Relaxed structures: C2/m Sr2Ru3O10(100) on P4/mmm TaRu(110)

2 cells of Sr2Ru3O10(100) on 5 of TaRu(110), with [010] along [1-11]; the film is strained by +2.6% and −2.1% in the plane and +0.2% along its normal. The learned potential PET-MAD placed the film on the substrate, for up to three pairs of terminations. DFT then relaxed up to 6 Å on each side of the interface, with the rest of the substrate held and the rest of the film rigid, and the same atoms of each slab alone.

The interface (60 O, 48 Ru, 12 Sr and 30 Ta atoms), relaxed in r2SCAN+rVV10:
150
Lattice="3.3781 4.3018 0 -10.1344 8.6036 0 0 0 40.96" pbc="T T F"
Ta 0.007 2.152 6.767
Ta -6.749 6.454 6.767
Ta -3.371 6.454 6.767
Ta 0.007 6.454 6.767
Ta -6.749 10.756 6.767
Ru -5.057 4.301 6.965
Ru -1.678 4.301 6.965
Ru 1.7 4.301 6.965
Ru -8.435 8.603 6.965
Ru -5.057 8.603 6.965
Ta 0 0 8.931
Ta -3.378 4.301 8.931
Ta 0 4.301 8.931
Ta -6.756 8.603 8.931
Ta -3.378 8.603 8.931
Ru -1.696 2.15 9.049
Ru 1.682 2.15 9.049
Ru -5.074 6.451 9.049
Ru -1.696 6.451 9.049
Ru -5.074 10.753 9.049
Ta 0 2.15 11.154
Ru -5.068 4.303 11.162
Ru -1.689 4.303 11.162
Ru 1.689 4.302 11.162
Ta -6.756 6.452 11.154
Ta -3.378 6.452 11.154
Ta 0 6.452 11.154
Ru -8.446 8.604 11.162
Ru -5.068 8.604 11.162
Ta -6.756 10.754 11.154
Ru -1.729 2.145 13.311
Ru 1.596 2.096 13.299
Ta 3.301 4.241 13.344
Ru -4.765 6.53 13.344
Ru -1.609 6.482 13.321
Ru -5.237 10.72 13.262
Ta -3.326 4.336 13.37
Ta -0.02 4.292 13.367
Ta -6.772 8.439 13.352
Ta -3.272 8.799 13.366
Ru 1.614 4.28 15.399
Ru -4.924 4.378 15.449
Ru -8.663 8.483 15.399
Ru -4.759 8.713 15.419
Ru -1.647 4.263 15.479
Ta -6.809 10.508 15.5
Ta -0.059 2.072 15.558
Ta -0.025 6.498 15.648
Ta -3.192 6.557 15.603
Ta -6.645 6.66 15.624
Ru 1.635 2.12 17.334
Ru -4.751 6.645 17.411
Ru -5.34 10.792 17.44
Ru -1.781 1.915 17.524
Ru -1.649 6.248 17.593
Ta -0.01 4.194 17.857
Ta 3.349 4.268 17.97
Ta -3.344 8.978 17.972
Ta -6.688 8.417 18.134
Ta -3.365 3.855 18.681
O -4.887 5.121 18.765
O -6.302 10.006 19.252
O -2.205 2.401 19.522
O -0.111 4.069 19.717
O -6.748 7.49 19.709
O -3.973 9.137 19.683
O -0.019 0.063 19.783
O -1.239 7.021 20.066
Sr 1.621 2.216 20.29
O -2.933 4.612 20.437
Sr -3.806 6.871 20.448
Ru 0.145 5.673 21.113
Ru -5.41 10.044 21.109
Ru -1.466 3.415 21.231
O 1.47 4.368 21.749
Ru -6.93 7.226 21.679
O -0.162 2.089 21.847
O -5.304 5.628 21.818
Ru -1.226 8.18 21.755
O -5.403 8.305 21.848
O -8.259 8.709 21.766
O -6.835 11.053 21.924
Ru -0.029 0.121 22.039
O -2.965 2.856 22.392
O -1.074 4.843 22.383
O -4.537 10.573 22.908
O -2.119 7.65 23.259
O -0.069 0.143 23.83
Sr 1.264 2.578 23.785
Sr -4.118 6.503 23.859
O -2.579 5.304 25.206
Sr -0.495 7.115 25.176
O -7.646 9.605 25.206
Sr -5.562 11.417 25.176
O -0.128 3.22 25.579
O -5.195 7.522 25.579
O 1.513 5.432 25.853
O -3.554 9.734 25.853
O 0.564 0.901 26.987
O 2.275 2.973 26.959
O -4.503 5.203 26.987
O -2.792 7.274 26.959
Ru -0.857 2.222 27.066
Ru 0.697 4.168 27.052
Ru -2.614 5.343 27.06
O -0.728 5.488 27.126
Ru -5.924 6.524 27.066
Ru -4.37 8.47 27.052
Ru -7.682 9.645 27.06
O -5.795 9.79 27.126
O -2.449 3.413 27.157
O -7.516 7.715 27.157
O 1.698 5.263 28.266
O -3.37 9.565 28.266
O -0.033 3.175 28.539
O -5.1 7.477 28.539
O -2.662 5.394 28.913
Sr -1.363 7.876 28.936
O -7.729 9.696 28.913
Sr -6.431 12.177 28.936
Sr -1.053 4.247 30.495
O 0.299 6.694 30.546
Sr -6.12 8.549 30.495
O -4.768 10.996 30.546
O 2.59 4.745 30.91
O -2.477 9.046 30.91
O 0.866 2.624 31.235
O -4.201 6.926 31.235
O -3.341 4.446 32.08
O -1.729 6.614 32.069
O -8.408 8.748 32.08
O -6.796 10.916 32.069
Ru 0.147 1.269 32.39
Ru 1.982 3.659 32.4
Ru -4.92 5.571 32.39
Ru 0.219 6.765 32.356
Ru -3.085 7.961 32.4
Ru -4.848 11.067 32.356
O -1.303 2.654 32.61
O 0.352 4.869 32.604
O -6.371 6.956 32.61
O -4.715 9.171 32.604
O 1.194 2.355 33.638
O -3.873 6.657 33.638
O 2.9 4.507 33.837
O -2.168 8.809 33.837
Sr -1.904 4.994 33.945
Sr -6.971 9.296 33.945
O -0.172 7.08 34.077
O -5.239 11.382 34.077

The strained slab of C2/m Sr2Ru3O10(100) alone (60 O, 18 Ru and 12 Sr atoms), relaxed in r2SCAN+rVV10:
90
Lattice="3.3781 4.3018 0 -10.1344 8.6036 0 0 0 28" pbc="T T F"
O -1.65 7.986 6.985
O -6.715 12.29 6.985
Sr -3.276 5.713 7.129
Sr -8.343 10.012 7.128
O 0.387 6.203 7.225
O -4.679 10.505 7.225
O -1.305 4.066 7.439
O -6.372 8.367 7.439
O -0.465 1.548 8.504
O 1.19 3.748 8.503
O -5.531 5.85 8.505
O -3.877 8.051 8.503
Ru -2.077 2.752 8.659
Ru 3.056 3.943 8.727
Ru -0.241 5.14 8.674
Ru -7.145 7.054 8.659
Ru -2.01 8.246 8.727
Ru -5.308 9.441 8.674
O -3.448 4.106 8.987
O -1.842 6.281 8.967
O -8.515 8.408 8.988
O -6.91 10.583 8.966
O -0.999 3.811 9.84
O -6.066 8.113 9.84
O 0.671 5.987 10.148
O -4.396 10.288 10.148
O 2.993 4.029 10.546
O -2.076 8.329 10.547
Sr 0.961 2.164 10.565
Sr -4.105 6.467 10.565
O -2.479 5.363 12.141
Sr -0.395 7.174 12.112
O -7.547 9.664 12.141
Sr -5.462 11.476 12.112
O -0.028 3.279 12.514
O -5.096 7.581 12.514
O 1.613 5.491 12.789
O -3.454 9.793 12.789
O 0.663 0.96 13.922
O 2.375 3.032 13.895
O -4.404 5.262 13.922
O -2.692 7.333 13.895
Ru -0.757 2.281 14.001
Ru 0.797 4.228 13.987
Ru -2.515 5.402 13.996
Ru -5.825 6.583 14.001
Ru -4.27 8.529 13.987
Ru -7.582 9.704 13.996
O -2.349 3.472 14.093
O -0.628 5.547 14.061
O -7.417 7.774 14.093
O -5.695 9.849 14.061
O 1.797 5.322 15.202
O -3.27 9.624 15.202
O 0.067 3.234 15.474
O -5 7.536 15.474
O -2.562 5.453 15.848
O -7.629 9.755 15.848
Sr -1.264 7.935 15.871
Sr -6.331 12.236 15.871
Sr -0.953 4.306 17.431
Sr -6.021 8.608 17.431
O 0.398 6.753 17.482
O -4.669 11.055 17.482
O 2.69 4.804 17.845
O -2.377 9.105 17.845
O 0.966 2.683 18.171
O -4.101 6.985 18.171
O -3.241 4.505 19.015
O -1.629 6.673 19.005
O -8.308 8.807 19.015
O -6.696 10.975 19.005
Ru 0.247 1.328 19.325
Ru 2.082 3.718 19.335
Ru -4.82 5.63 19.325
Ru 0.319 6.824 19.291
Ru -2.985 8.02 19.335
Ru -4.748 11.126 19.291
O -1.204 2.713 19.546
O 0.452 4.928 19.539
O -6.271 7.015 19.546
O -4.615 9.23 19.539
O 1.294 2.414 20.574
O -3.773 6.716 20.574
O 2.999 4.566 20.773
O -2.068 8.868 20.773
Sr -1.804 5.053 20.881
Sr -6.871 9.355 20.881
O -0.072 7.139 21.012
O -5.139 11.441 21.012
